Relaxed structures from a DFT study of these cases:
- atomic H on the stepped Ru(10-15) surface; 1.0 H atoms/nm²
- subsurface interstitial H under the stepped Ru(10-15) surface; 1.0 H atoms/nm²
- inward diffusion of H at the stepped Ru(10-15) surface; 1.0 H atoms/nm²
- outward diffusion of H at the stepped Ru(10-15) surface; 1.0 H atoms/nm²
- the transition state for diffusion of H into the stepped Ru(10-15) surface; 1.0 H atoms/nm²

They can include metastable forms, forms that only their symmetry keeps from distorting, and reference structures, such as a clean host or a free molecule. Many lattices were held, and may come from another functional. Learned potentials proposed many of the starting structures, and made any amorphous part.

A slab (1 H and 78 Ru atoms), relaxed in rev-vdW-DF2 with the first 21 atoms held:
79
Lattice="12.5576 0 0 -0.8766 8.0795 0 0 0 23.3" pbc="T T F"
Ru 1.042 0.113 5.5
Ru 0.75 2.806 5.5
Ru 0.458 5.499 5.5
Ru 6.737 2.093 5.634
Ru 6.444 4.787 5.634
Ru 6.152 7.48 5.634
Ru 11.262 1.222 6.303
Ru 10.97 3.915 6.303
Ru 10.678 6.608 6.303
Ru 4.691 0.509 6.437
Ru 4.399 3.202 6.437
Ru 4.107 5.895 6.437
Ru 8.925 2.331 7.106
Ru 8.632 5.024 7.106
Ru 8.34 7.717 7.106
Ru 2.354 1.618 7.24
Ru 2.061 4.311 7.24
Ru 1.769 7.004 7.24
Ru 6.879 0.746 7.909
Ru 6.587 3.439 7.909
Ru 6.295 6.133 7.909
Ru 0.001 2.723 7.95
Ru 0.293 0.03 7.951
Ru -0.291 5.416 7.95
Ru 4.537 1.854 8.662
Ru 4.245 4.548 8.66
Ru 3.952 7.242 8.662
Ru 10.53 1.144 8.793
Ru 10.239 3.837 8.793
Ru 9.946 6.53 8.793
Ru 2.498 0.27 9.493
Ru 2.207 2.962 9.493
Ru 1.914 5.658 9.493
Ru 8.193 2.251 9.613
Ru 7.9 4.944 9.614
Ru 7.608 7.638 9.613
Ru 0.147 1.376 10.255
Ru -0.145 4.07 10.256
Ru -0.438 6.764 10.255
Ru 6.149 0.666 10.432
Ru 5.855 3.357 10.433
Ru 5.562 6.055 10.433
Ru 10.372 2.488 11.091
Ru 10.081 5.182 11.09
Ru 9.787 7.875 11.091
Ru 3.798 1.771 11.234
Ru 3.505 4.466 11.228
Ru 3.214 7.161 11.234
Ru 8.347 0.904 11.906
Ru 8.05 3.597 11.9
Ru 7.757 6.291 11.901
Ru 1.755 0.188 12.018
Ru 1.459 2.879 12.01
Ru 1.167 5.576 12.01
Ru 6.011 2.015 12.702
Ru 5.717 4.707 12.694
Ru 5.426 7.401 12.703
Ru 11.982 1.301 12.819
Ru 11.691 3.997 12.818
Ru 11.4 6.69 12.82
Ru 3.925 0.424 13.537
Ru 3.63 3.128 13.532
Ru 3.341 5.799 13.532
Ru 9.632 2.409 13.646
Ru 9.344 5.1 13.643
Ru 9.05 7.79 13.644
Ru 1.569 1.53 14.23
Ru 1.28 4.224 14.229
Ru 0.988 6.916 14.23
Ru 7.589 0.824 14.374
Ru 7.277 3.523 14.359
Ru 6.984 6.199 14.359
Ru 11.881 2.657 14.965
Ru 11.592 5.347 14.967
Ru 11.301 8.041 14.969
Ru 5.315 1.96 15.12
Ru 5.04 4.629 15.112
Ru 4.736 7.296 15.121
H 6.417 0.694 15.971

A slab (1 H and 78 Ru atoms), relaxed in rev-vdW-DF2 with the first 21 atoms held:
79
Lattice="12.5576 0 0 -0.8766 8.0795 0 0 0 23.3" pbc="T T F"
Ru 1.042 0.113 5.5
Ru 0.75 2.806 5.5
Ru 0.458 5.499 5.5
Ru 6.737 2.093 5.634
Ru 6.444 4.787 5.634
Ru 6.152 7.48 5.634
Ru 11.262 1.222 6.303
Ru 10.97 3.915 6.303
Ru 10.678 6.608 6.303
Ru 4.691 0.509 6.437
Ru 4.399 3.202 6.437
Ru 4.107 5.895 6.437
Ru 8.925 2.331 7.106
Ru 8.632 5.024 7.106
Ru 8.34 7.717 7.106
Ru 2.354 1.618 7.24
Ru 2.061 4.311 7.24
Ru 1.769 7.004 7.24
Ru 6.879 0.746 7.909
Ru 6.587 3.439 7.909
Ru 6.295 6.133 7.909
Ru 0.292 0.03 7.95
Ru 0 2.723 7.95
Ru -0.292 5.416 7.95
Ru 4.536 1.855 8.66
Ru 4.244 4.548 8.661
Ru 3.952 7.24 8.66
Ru 10.531 1.144 8.794
Ru 10.238 3.838 8.794
Ru 9.946 6.529 8.794
Ru 2.496 0.271 9.493
Ru 2.204 2.964 9.492
Ru 1.913 5.657 9.494
Ru 8.192 2.253 9.614
Ru 7.902 4.946 9.62
Ru 7.608 7.638 9.614
Ru 0.148 1.378 10.256
Ru -0.146 4.072 10.259
Ru -0.438 6.763 10.259
Ru 6.147 0.666 10.427
Ru 5.856 3.359 10.427
Ru 5.564 6.053 10.427
Ru 10.373 2.491 11.088
Ru 10.082 5.183 11.084
Ru 9.789 7.873 11.087
Ru 3.798 1.774 11.229
Ru 3.505 4.467 11.229
Ru 3.213 7.16 11.229
Ru 8.343 0.906 11.906
Ru 8.048 3.598 11.908
Ru 7.755 6.293 11.908
Ru 1.755 0.191 12.016
Ru 1.463 2.882 12.015
Ru 1.17 5.576 12.02
Ru 6.008 2.016 12.7
Ru 5.715 4.708 12.693
Ru 5.424 7.399 12.699
Ru 11.979 1.303 12.818
Ru 11.69 3.999 12.826
Ru 11.399 6.688 12.826
Ru 3.934 0.427 13.529
Ru 3.641 3.116 13.53
Ru 3.342 5.812 13.534
Ru 9.632 2.395 13.631
Ru 9.046 7.809 13.632
Ru 9.321 5.1 13.681
Ru 1.553 1.531 14.231
Ru 1.289 4.22 14.233
Ru 0.998 6.926 14.233
Ru 7.558 0.819 14.364
Ru 7.259 3.506 14.365
Ru 6.966 6.212 14.364
Ru 11.895 2.646 14.971
Ru 11.614 5.351 14.97
Ru 11.31 8.053 14.972
Ru 5.323 1.938 15.119
Ru 5.032 4.631 15.115
Ru 4.738 7.326 15.118
H 9.849 5.165 15.394

A slab (1 H and 78 Ru atoms), relaxed in rev-vdW-DF2 with the first 21 atoms held:
79
Lattice="12.5576 0 0 -0.8766 8.0795 0 0 0 23.3" pbc="T T F"
Ru 1.042 0.113 5.5
Ru 0.75 2.806 5.5
Ru 0.458 5.499 5.5
Ru 6.737 2.093 5.634
Ru 6.444 4.787 5.634
Ru 6.152 7.48 5.634
Ru 11.262 1.222 6.303
Ru 10.97 3.915 6.303
Ru 10.678 6.608 6.303
Ru 4.691 0.509 6.437
Ru 4.399 3.202 6.437
Ru 4.107 5.895 6.437
Ru 8.925 2.331 7.106
Ru 8.632 5.024 7.106
Ru 8.34 7.717 7.106
Ru 2.354 1.618 7.24
Ru 2.061 4.311 7.24
Ru 1.769 7.004 7.24
Ru 6.879 0.746 7.909
Ru 6.587 3.439 7.909
Ru 6.295 6.133 7.909
Ru 0.294 0.03 7.948
Ru 0.001 2.724 7.948
Ru -0.291 5.417 7.948
Ru 4.54 1.854 8.667
Ru 4.246 4.545 8.662
Ru 3.953 7.244 8.662
Ru 10.531 1.143 8.793
Ru 10.239 3.837 8.793
Ru 9.947 6.53 8.791
Ru 2.499 0.269 9.496
Ru 2.207 2.965 9.495
Ru 1.914 5.657 9.497
Ru 8.195 2.252 9.614
Ru 7.902 4.946 9.615
Ru 7.61 7.637 9.615
Ru 0.147 1.377 10.253
Ru -0.145 4.07 10.254
Ru -0.439 6.764 10.255
Ru 6.15 0.663 10.432
Ru 5.856 3.363 10.432
Ru 5.564 6.053 10.43
Ru 10.375 2.49 11.09
Ru 10.082 5.183 11.089
Ru 9.79 7.876 11.089
Ru 3.794 1.773 11.232
Ru 3.505 4.463 11.234
Ru 3.213 7.164 11.233
Ru 8.345 0.908 11.902
Ru 8.052 3.598 11.902
Ru 7.757 6.292 11.908
Ru 1.75 0.191 12.015
Ru 1.459 2.879 12.015
Ru 1.163 5.574 12.018
Ru 6.019 2.016 12.689
Ru 5.723 4.69 12.693
Ru 5.427 7.42 12.694
Ru 11.986 1.306 12.816
Ru 11.694 3.996 12.816
Ru 11.396 6.69 12.818
Ru 3.918 0.421 13.542
Ru 3.626 3.123 13.541
Ru 3.309 5.81 13.514
Ru 9.637 2.409 13.645
Ru 9.337 5.101 13.65
Ru 9.044 7.796 13.647
Ru 1.565 1.529 14.233
Ru 1.276 4.223 14.232
H 5.081 6.001 14.188
Ru 0.979 6.919 14.232
Ru 7.582 0.825 14.368
Ru 7.289 3.516 14.368
Ru 7.038 6.213 14.375
Ru 11.875 2.655 14.967
Ru 11.581 5.346 14.966
Ru 11.286 8.043 14.966
Ru 5.329 1.94 15.1
Ru 5.047 4.505 15.181
Ru 4.728 7.455 15.181

A slab (1 H and 78 Ru atoms), relaxed in rev-vdW-DF2 with the first 21 atoms held:
79
Lattice="12.5576 0 0 -0.8766 8.0795 0 0 0 23.3" pbc="T T F"
Ru 1.042 0.113 5.5
Ru 0.75 2.806 5.5
Ru 0.458 5.499 5.5
Ru 6.737 2.093 5.634
Ru 6.444 4.787 5.634
Ru 6.152 7.48 5.634
Ru 11.262 1.222 6.303
Ru 10.97 3.915 6.303
Ru 10.678 6.608 6.303
Ru 4.691 0.509 6.437
Ru 4.399 3.202 6.437
Ru 4.107 5.895 6.437
Ru 8.925 2.331 7.106
Ru 8.632 5.024 7.106
Ru 8.34 7.717 7.106
Ru 2.354 1.618 7.24
Ru 2.061 4.311 7.24
Ru 1.769 7.004 7.24
Ru 6.879 0.746 7.909
Ru 6.587 3.439 7.909
Ru 6.295 6.133 7.909
Ru 0.292 0.031 7.95
Ru -0.292 5.415 7.95
Ru -0.001 2.723 7.951
Ru 4.536 1.854 8.66
Ru 4.244 4.547 8.659
Ru 3.952 7.241 8.66
Ru 10.531 1.148 8.795
Ru 10.24 3.833 8.795
Ru 9.946 6.53 8.793
Ru 2.495 0.271 9.491
Ru 2.204 2.963 9.498
Ru 1.911 5.655 9.491
Ru 8.194 2.251 9.615
Ru 7.9 4.946 9.612
Ru 7.609 7.637 9.612
Ru 0.148 1.378 10.259
Ru -0.144 4.069 10.259
Ru -0.438 6.763 10.253
Ru 6.146 0.666 10.427
Ru 5.852 3.359 10.427
Ru 5.561 6.051 10.426
Ru 10.372 2.488 11.099
Ru 10.08 5.179 11.094
Ru 9.788 7.876 11.093
Ru 3.796 1.77 11.23
Ru 3.504 4.467 11.23
Ru 3.213 7.159 11.233
Ru 8.341 0.905 11.898
Ru 8.048 3.596 11.899
Ru 7.757 6.291 11.901
Ru 1.754 0.183 12.015
Ru 1.466 2.882 12.026
Ru 1.168 5.579 12.015
Ru 6.007 2.012 12.695
Ru 5.714 4.708 12.695
Ru 5.424 7.399 12.693
Ru 11.987 1.299 12.822
Ru 11.694 3.998 12.822
Ru 11.393 6.688 12.812
Ru 3.924 0.427 13.534
Ru 3.647 3.117 13.525
Ru 3.342 5.805 13.532
Ru 9.337 5.102 13.645
Ru 9.045 7.791 13.647
Ru 9.611 2.405 13.671
Ru 0.968 6.914 14.232
Ru 1.579 1.518 14.254
Ru 1.284 4.237 14.253
Ru 7.562 0.821 14.361
Ru 7.271 3.51 14.362
Ru 6.974 6.205 14.36
Ru 11.83 2.646 14.96
Ru 11.581 5.363 14.963
Ru 11.292 8.022 14.963
Ru 5.327 1.936 15.115
Ru 5.035 4.631 15.116
Ru 4.737 7.322 15.111
H 1.072 2.841 15.55

A slab (1 H and 78 Ru atoms), relaxed in rev-vdW-DF2 with the first 21 atoms held:
79
Lattice="12.5576 0 0 -0.8766 8.0795 0 0 0 23.3" pbc="T T F"
Ru 1.042 0.113 5.5
Ru 0.75 2.806 5.5
Ru 0.458 5.499 5.5
Ru 6.737 2.093 5.634
Ru 6.444 4.787 5.634
Ru 6.152 7.48 5.634
Ru 11.262 1.222 6.303
Ru 10.97 3.915 6.303
Ru 10.678 6.608 6.303
Ru 4.691 0.509 6.437
Ru 4.399 3.202 6.437
Ru 4.107 5.895 6.437
Ru 8.925 2.331 7.106
Ru 8.632 5.024 7.106
Ru 8.34 7.717 7.106
Ru 2.354 1.618 7.24
Ru 2.061 4.311 7.24
Ru 1.769 7.004 7.24
Ru 6.879 0.746 7.909
Ru 6.587 3.439 7.909
Ru 6.295 6.133 7.909
Ru 0.291 0.032 7.954
Ru 0 2.721 7.954
Ru -0.291 5.416 7.952
Ru 4.535 1.854 8.662
Ru 4.249 4.548 8.654
Ru 3.957 7.242 8.654
Ru 10.531 1.143 8.793
Ru 10.235 3.836 8.792
Ru 9.943 6.53 8.792
Ru 2.489 0.28 9.486
Ru 2.201 2.954 9.486
Ru 1.915 5.657 9.498
Ru 8.198 2.253 9.613
Ru 7.9 4.944 9.616
Ru 7.607 7.64 9.616
Ru 0.149 1.378 10.259
Ru -0.155 4.064 10.25
Ru -0.449 6.769 10.25
Ru 6.154 0.661 10.434
Ru 5.86 3.365 10.434
Ru 5.559 6.053 10.438
Ru 10.372 2.489 11.091
Ru 10.077 5.182 11.088
Ru 9.784 7.874 11.092
Ru 3.537 4.403 11.189
Ru 3.229 7.231 11.189
Ru 3.787 1.772 11.254
Ru 8.339 0.904 11.901
Ru 8.047 3.601 11.901
Ru 7.755 6.293 11.908
Ru 1.759 0.184 12.023
Ru 1.465 2.89 12.023
Ru 1.089 5.568 12.011
H 2.856 5.759 12.093
Ru 6.007 2.015 12.71
Ru 5.717 4.709 12.721
Ru 5.424 7.401 12.721
Ru 11.979 1.303 12.822
Ru 11.689 3.991 12.826
Ru 11.395 6.695 12.826
Ru 3.937 0.434 13.56
Ru 9.633 2.408 13.646
Ru 3.646 3.115 13.558
Ru 9.34 5.101 13.643
Ru 9.045 7.798 13.648
Ru 3.365 5.816 13.752
Ru 1.568 1.532 14.235
Ru 1.264 4.215 14.253
Ru 0.97 6.927 14.253
Ru 7.581 0.832 14.367
Ru 7.292 3.507 14.367
Ru 6.993 6.208 14.377
Ru 11.88 2.653 14.973
Ru 11.575 5.348 14.975
Ru 11.294 8.044 14.974
Ru 5.35 1.942 15.135
Ru 5.084 4.621 15.165
Ru 4.787 7.348 15.165

A slab (1 H and 78 Ru atoms), relaxed in rev-vdW-DF2 with the first 21 atoms held:
79
Lattice="12.5576 0 0 -0.8766 8.0795 0 0 0 23.3" pbc="T T F"
Ru 1.042 0.113 5.5
Ru 0.75 2.806 5.5
Ru 0.458 5.499 5.5
Ru 6.737 2.093 5.634
Ru 6.444 4.787 5.634
Ru 6.152 7.48 5.634
Ru 11.262 1.222 6.303
Ru 10.97 3.915 6.303
Ru 10.678 6.608 6.303
Ru 4.691 0.509 6.437
Ru 4.399 3.202 6.437
Ru 4.107 5.895 6.437
Ru 8.925 2.331 7.106
Ru 8.632 5.024 7.106
Ru 8.34 7.717 7.106
Ru 2.354 1.618 7.24
Ru 2.061 4.311 7.24
Ru 1.769 7.004 7.24
Ru 6.879 0.746 7.909
Ru 6.587 3.439 7.909
Ru 6.295 6.133 7.909
Ru 0.292 0.029 7.953
Ru -0.003 2.723 7.952
Ru -0.292 5.417 7.952
Ru 4.547 1.829 8.644
Ru 4.249 4.576 8.642
Ru 3.953 7.241 8.669
Ru 10.531 1.142 8.795
Ru 10.238 3.837 8.795
Ru 9.948 6.531 8.795
Ru 2.493 0.262 9.498
Ru 2.165 2.96 9.492
Ru 1.907 5.665 9.497
Ru 8.192 2.253 9.617
Ru 7.9 4.944 9.617
Ru 7.608 7.639 9.617
H 4.037 3.164 9.979
Ru 0.145 1.376 10.261
Ru -0.147 4.07 10.261
Ru -0.44 6.763 10.264
Ru 6.153 0.658 10.437
Ru 5.898 3.365 10.445
Ru 5.565 6.062 10.437
Ru 10.371 2.488 11.093
Ru 10.077 5.184 11.093
Ru 9.785 7.874 11.093
Ru 3.208 7.159 11.242
Ru 3.788 1.744 11.274
Ru 3.49 4.495 11.274
Ru 8.342 0.906 11.909
Ru 8.058 3.6 11.912
Ru 7.757 6.293 11.909
Ru 1.752 0.188 12.024
Ru 1.452 2.88 12.032
Ru 1.167 5.576 12.024
Ru 6.013 2.011 12.709
Ru 5.72 4.712 12.709
Ru 5.423 7.401 12.709
Ru 11.98 1.302 12.827
Ru 11.687 3.997 12.827
Ru 11.391 6.689 12.829
Ru 3.926 0.421 13.558
Ru 3.63 3.119 13.56
Ru 3.342 5.816 13.559
Ru 9.047 7.796 13.649
Ru 9.634 2.408 13.651
Ru 9.339 5.104 13.652
Ru 1.566 1.529 14.243
Ru 1.273 4.225 14.242
Ru 0.977 6.916 14.242
Ru 7.567 0.822 14.371
Ru 7.274 3.513 14.374
Ru 6.983 6.206 14.371
Ru 11.881 2.656 14.976
Ru 11.586 5.347 14.977
Ru 11.292 8.041 14.978
Ru 5.335 1.941 15.13
Ru 5.044 4.631 15.13
Ru 4.755 7.327 15.132

A slab (1 H and 78 Ru atoms), relaxed in rev-vdW-DF2 with the first 21 atoms held:
79
Lattice="12.5576 0 0 -0.8766 8.0795 0 0 0 23.3" pbc="T T F"
Ru 1.042 0.113 5.5
Ru 0.75 2.806 5.5
Ru 0.458 5.499 5.5
Ru 6.737 2.093 5.634
Ru 6.444 4.787 5.634
Ru 6.152 7.48 5.634
Ru 11.262 1.222 6.303
Ru 10.97 3.915 6.303
Ru 10.678 6.608 6.303
Ru 4.691 0.509 6.437
Ru 4.399 3.202 6.437
Ru 4.107 5.895 6.437
Ru 8.925 2.331 7.106
Ru 8.632 5.024 7.106
Ru 8.34 7.717 7.106
Ru 2.354 1.618 7.24
Ru 2.061 4.311 7.24
Ru 1.769 7.004 7.24
Ru 6.879 0.746 7.909
Ru 6.587 3.439 7.909
Ru 6.295 6.133 7.909
Ru 0.295 0.03 7.954
Ru 0.002 2.723 7.954
Ru -0.29 5.418 7.953
Ru 4.219 4.546 8.602
Ru 4.535 1.848 8.663
Ru 3.949 7.249 8.663
Ru 10.539 1.144 8.793
Ru 10.239 3.836 8.795
Ru 9.948 6.531 8.795
Ru 2.499 0.271 9.501
Ru 2.198 2.961 9.5
Ru 1.904 5.658 9.5
Ru 8.203 2.256 9.614
Ru 7.9 4.946 9.621
Ru 7.618 7.636 9.614
Ru 0.146 1.377 10.267
Ru -0.145 4.071 10.26
H 4.796 4.607 10.265
Ru -0.439 6.764 10.266
Ru 6.131 0.665 10.444
Ru 5.926 3.284 10.448
Ru 5.615 6.143 10.449
Ru 10.374 2.487 11.094
Ru 10.079 5.183 11.096
Ru 9.789 7.877 11.093
Ru 3.795 1.779 11.247
Ru 3.211 7.154 11.247
Ru 3.418 4.458 11.32
Ru 8.343 0.907 11.919
Ru 8.064 3.597 11.918
Ru 7.771 6.296 11.918
Ru 1.751 0.189 12.029
Ru 1.453 2.873 12.031
Ru 1.159 5.583 12.031
Ru 6.007 2.006 12.724
Ru 5.715 4.708 12.705
Ru 5.421 7.411 12.724
Ru 11.975 1.3 12.836
Ru 11.683 3.997 12.832
Ru 11.389 6.693 12.836
Ru 3.931 0.426 13.557
Ru 3.627 3.109 13.573
Ru 3.332 5.821 13.574
Ru 9.636 2.408 13.651
Ru 9.338 5.101 13.659
Ru 9.046 7.798 13.653
Ru 1.56 1.528 14.248
Ru 1.269 4.224 14.248
Ru 0.975 6.92 14.248
Ru 7.571 0.821 14.38
Ru 7.271 3.518 14.375
Ru 6.98 6.205 14.374
Ru 11.877 2.657 14.983
Ru 11.586 5.35 14.983
Ru 11.292 8.042 14.988
Ru 5.339 1.944 15.143
Ru 5.044 4.634 15.131
Ru 4.755 7.324 15.142

A slab (1 H and 78 Ru atoms), relaxed in rev-vdW-DF2 with the first 21 atoms held:
79
Lattice="12.5576 0 0 -0.8766 8.0795 0 0 0 23.3" pbc="T T F"
Ru 1.042 0.113 5.5
Ru 0.75 2.806 5.5
Ru 0.458 5.499 5.5
Ru 6.737 2.093 5.634
Ru 6.444 4.787 5.634
Ru 6.152 7.48 5.634
Ru 11.262 1.222 6.303
Ru 10.97 3.915 6.303
Ru 10.678 6.608 6.303
Ru 4.691 0.509 6.437
Ru 4.399 3.202 6.437
Ru 4.107 5.895 6.437
Ru 8.925 2.331 7.106
Ru 8.632 5.024 7.106
Ru 8.34 7.717 7.106
Ru 2.354 1.618 7.24
Ru 2.061 4.311 7.24
Ru 1.769 7.004 7.24
Ru 6.879 0.746 7.909
Ru 6.587 3.439 7.909
Ru 6.295 6.133 7.909
Ru 0.005 2.719 7.948
Ru -0.289 5.421 7.948
Ru 0.292 0.03 7.955
Ru 4.542 1.852 8.662
Ru 10.211 3.833 8.736
Ru 4.248 4.548 8.663
Ru 3.957 7.244 8.662
Ru 10.529 1.136 8.797
Ru 9.943 6.537 8.797
Ru 2.5 0.271 9.495
Ru 2.213 2.954 9.498
Ru 1.917 5.667 9.496
Ru 8.185 2.248 9.621
Ru 7.892 4.948 9.621
Ru 7.608 7.638 9.616
Ru -0.033 4.083 10.247
Ru 0.144 1.382 10.268
Ru -0.439 6.759 10.267
Ru 6.144 0.665 10.435
Ru 5.855 3.359 10.434
H 10.801 3.898 10.392
Ru 5.558 6.054 10.434
Ru 9.797 7.876 11.101
Ru 3.8 1.772 11.237
Ru 10.338 2.4 11.156
Ru 3.508 4.467 11.242
Ru 10.028 5.262 11.157
Ru 3.213 7.162 11.236
Ru 8.325 0.907 11.92
Ru 8.049 3.599 11.921
Ru 7.741 6.288 11.919
Ru 1.753 0.189 12.028
Ru 1.472 2.877 12.031
Ru 1.178 5.584 12.031
Ru 6.004 2.013 12.707
Ru 5.711 4.708 12.706
Ru 5.409 7.4 12.711
Ru 11.99 1.297 12.842
Ru 11.688 3.996 12.824
Ru 11.404 6.699 12.842
Ru 3.925 0.427 13.544
Ru 3.632 3.118 13.543
Ru 3.34 5.813 13.542
Ru 9.622 2.401 13.688
Ru 9.328 5.108 13.688
Ru 9.044 7.795 13.668
Ru 1.277 4.224 14.243
Ru 1.569 1.532 14.251
Ru 0.985 6.916 14.252
Ru 7.55 0.816 14.38
Ru 7.264 3.513 14.378
Ru 6.965 6.208 14.379
Ru 11.881 2.663 14.979
Ru 11.59 5.342 14.978
Ru 11.289 8.042 14.99
Ru 5.318 1.941 15.128
Ru 5.027 4.631 15.127
Ru 4.73 7.326 15.132

A slab (1 H and 78 Ru atoms), relaxed in rev-vdW-DF2 with the first 21 atoms held:
79
Lattice="12.5576 0 0 -0.8766 8.0795 0 0 0 23.3" pbc="T T F"
Ru 1.042 0.113 5.5
Ru 0.75 2.806 5.5
Ru 0.458 5.499 5.5
Ru 6.737 2.093 5.634
Ru 6.444 4.787 5.634
Ru 6.152 7.48 5.634
Ru 11.262 1.222 6.303
Ru 10.97 3.915 6.303
Ru 10.678 6.608 6.303
Ru 4.691 0.509 6.437
Ru 4.399 3.202 6.437
Ru 4.107 5.895 6.437
Ru 8.925 2.331 7.106
Ru 8.632 5.024 7.106
Ru 8.34 7.717 7.106
Ru 2.354 1.618 7.24
Ru 2.061 4.311 7.24
Ru 1.769 7.004 7.24
Ru 6.879 0.746 7.909
Ru 6.587 3.439 7.909
Ru 6.295 6.133 7.909
Ru 0.295 0.03 7.953
Ru 0.003 2.723 7.954
Ru -0.29 5.418 7.954
Ru 4.536 1.854 8.662
Ru 4.243 4.547 8.661
Ru 3.953 7.241 8.664
Ru 10.535 1.136 8.793
Ru 10.263 3.839 8.768
Ru 9.949 6.538 8.793
Ru 2.502 0.271 9.496
Ru 2.207 2.963 9.497
Ru 1.914 5.658 9.497
Ru 8.174 2.224 9.61
Ru 7.876 4.97 9.61
Ru 7.609 7.639 9.62
Ru 0.149 1.378 10.264
Ru -0.132 4.072 10.262
Ru -0.436 6.765 10.264
Ru 6.146 0.666 10.433
Ru 5.843 3.358 10.434
H 9.149 3.719 10.366
Ru 5.561 6.053 10.433
Ru 10.401 2.463 11.113
Ru 10.103 5.214 11.113
Ru 9.789 7.876 11.097
Ru 3.799 1.772 11.237
Ru 3.505 4.468 11.237
Ru 3.21 7.16 11.238
Ru 8.339 0.896 11.915
Ru 8.027 3.596 11.947
Ru 7.753 6.302 11.915
Ru 1.755 0.19 12.022
Ru 1.465 2.882 12.024
Ru 1.171 5.577 12.024
Ru 6.008 2.015 12.705
Ru 5.715 4.708 12.705
Ru 5.421 7.401 12.704
Ru 11.988 1.3 12.836
Ru 11.697 3.997 12.833
Ru 11.402 6.695 12.836
Ru 3.927 0.425 13.544
Ru 3.637 3.12 13.541
Ru 3.342 5.813 13.542
Ru 9.633 2.402 13.663
Ru 9.339 5.109 13.662
Ru 9.05 7.796 13.658
Ru 1.572 1.533 14.242
Ru 1.28 4.225 14.24
Ru 0.988 6.918 14.242
Ru 7.564 0.82 14.374
Ru 7.269 3.514 14.385
Ru 6.979 6.208 14.374
Ru 11.888 2.658 14.983
Ru 11.596 5.349 14.983
Ru 11.297 8.043 14.984
Ru 5.326 1.938 15.125
Ru 5.033 4.635 15.125
Ru 4.741 7.327 15.123

A slab (1 H and 78 Ru atoms), relaxed in rev-vdW-DF2 with the first 21 atoms held:
79
Lattice="12.5576 0 0 -0.8766 8.0795 0 0 0 23.3" pbc="T T F"
Ru 1.042 0.113 5.5
Ru 0.75 2.806 5.5
Ru 0.458 5.499 5.5
Ru 6.737 2.093 5.634
Ru 6.444 4.787 5.634
Ru 6.152 7.48 5.634
Ru 11.262 1.222 6.303
Ru 10.97 3.915 6.303
Ru 10.678 6.608 6.303
Ru 4.691 0.509 6.437
Ru 4.399 3.202 6.437
Ru 4.107 5.895 6.437
Ru 8.925 2.331 7.106
Ru 8.632 5.024 7.106
Ru 8.34 7.717 7.106
Ru 2.354 1.618 7.24
Ru 2.061 4.311 7.24
Ru 1.769 7.004 7.24
Ru 6.879 0.746 7.909
Ru 6.587 3.439 7.909
Ru 6.295 6.133 7.909
Ru 0.292 0.033 7.951
Ru 0.002 2.724 7.953
Ru -0.292 5.414 7.951
Ru 4.538 1.856 8.666
Ru 4.246 4.546 8.666
Ru 3.96 7.242 8.655
Ru 10.532 1.145 8.792
Ru 10.239 3.837 8.791
Ru 9.946 6.529 8.793
Ru 2.488 0.282 9.489
Ru 2.21 2.964 9.498
Ru 1.907 5.644 9.49
Ru 8.193 2.252 9.614
Ru 7.902 4.946 9.614
Ru 7.607 7.639 9.613
Ru 0.148 1.378 10.258
Ru -0.143 4.071 10.258
Ru -0.439 6.764 10.254
Ru 6.151 0.67 10.427
Ru 5.853 3.36 10.438
Ru 5.566 6.05 10.427
Ru 10.375 2.492 11.088
Ru 10.085 5.181 11.087
Ru 9.79 7.876 11.086
Ru 3.797 1.77 11.248
Ru 3.505 4.469 11.248
Ru 3.183 7.157 11.155
Ru 8.35 0.91 11.905
Ru 8.049 3.6 11.899
Ru 7.767 6.289 11.905
Ru 1.749 0.19 12.017
Ru 1.465 2.883 12.026
Ru 1.165 5.576 12.016
Ru 6.015 2.011 12.713
Ru 5.721 4.714 12.714
Ru 5.506 7.411 12.699
Ru 11.977 1.306 12.818
Ru 11.688 3.995 12.82
Ru 11.399 6.69 12.819
H 3.722 7.217 12.819
Ru 3.66 3.122 13.536
Ru 3.88 0.511 13.65
Ru 9.634 2.412 13.645
Ru 9.347 5.102 13.643
Ru 3.315 5.721 13.648
Ru 9.052 7.796 13.647
Ru 1.553 1.53 14.243
Ru 1.26 4.224 14.243
Ru 0.977 6.918 14.238
Ru 7.59 0.831 14.379
Ru 7.296 3.517 14.367
Ru 7.007 6.203 14.379
Ru 11.864 2.654 14.974
Ru 11.579 5.347 14.97
Ru 11.286 8.044 14.968
Ru 5.363 1.949 15.148
Ru 5.071 4.63 15.148
Ru 4.78 7.329 15.142
